Crystal record: Rb2LiIrBr6 (P-3m1)

Rb2LiIrBr6 was built from Cs2LiIrBr6 (P-3m1; itself a constructed crystal) by replacing Cs by Rb.

How was it computed?
The geometry is from r2SCAN (our DFT code, 500 eV cutoff) under symmetry constraints. Single-point runs followed with the hybrid HSE06 (our DFT code). Values from PBEsol (our DFT code) and the machine-learned potential PET-OMat-S follow a separate relaxation.

Computing times, on virtual CPUs of a shared AMD EPYC server
Method | k-points | One run
r2SCAN (our DFT code) | 4×4×4 | 32 s on 1 CPU
PBEsol (our DFT code) | 4×4×4 | 22 s on 1 CPU
rSCAN (GPAW) | 4×4×4 | not given
TM (VASP) | 4×4×4 | not given
DD-PBE0 (VASP) | 2×2×2 | not given
HSE06 (our DFT code) | 3×3×3 | 65 s on 1 CPU
PET-OMat-S | n/a | under 1 s on 1 CPU
One run is the wall time to compute the 10-atom cell from scratch, at fixed geometry with those k-points, plus any analysis of its bands, orbitals and charges, which differs between methods. One run of DD-PBE0 (VASP) leaves out the run for its permittivity. Semilocal runs correct the energies, forces and stresses of HSE06 (our DFT code) for a coarse k-mesh, and a single run's time leaves them out.

Spin-orbit coupling is left out of the properties listed below, though the crystal holds Ir. The formation energy's elemental references include the Br2 molecule. The HSE06 k-mesh is coarse, which can put its gap about 0.05 eV off.

Where are the atoms?
Trigonal, P-3m1 (No. 164), with a = 7.395 Å, c = 6.442 Å
Li 1a (0, 0, 0)
Br 6i (0.1594, 0.3187, 0.273)
Rb 2d (2/3, 1/3, 0.288)
Ir 1b (0, 0, 1/2)

What does the calculation predict?
Property | Method and value
Band gap (eV) | r2SCAN gives 1.98, HSE06 gives 3.03, PBEsol gives 1.57
Formation energy (eV/atom) | r2SCAN gives −1.447, PBEsol gives −1.283, PET-OMat-S gives −1.281
Volume per atom (Å³) | r2SCAN gives 30.51, PBEsol gives 29.57, PET-OMat-S gives 32.58
Mean static permittivity | r2SCAN gives 7.6, PBEsol gives 8.3
Bulk modulus (GPa) | PBEsol gives 12
Harmonic-mean electron mass (m_e) | r2SCAN gives 1.008, HSE06 gives 0.926, PBEsol gives 0.923

In r2SCAN the valence edge is mainly Ir d and Br p; the conduction edge is mainly Ir d and Br p. The hybrid DD-PBE0 in the program VASP disagrees on the band gap, giving 4.30 eV.

What is known of its stability?
At 0 K, r2SCAN finds no imaginary vibration at the zone centre, though PET-OMat-S finds almost no stiffness against one strain.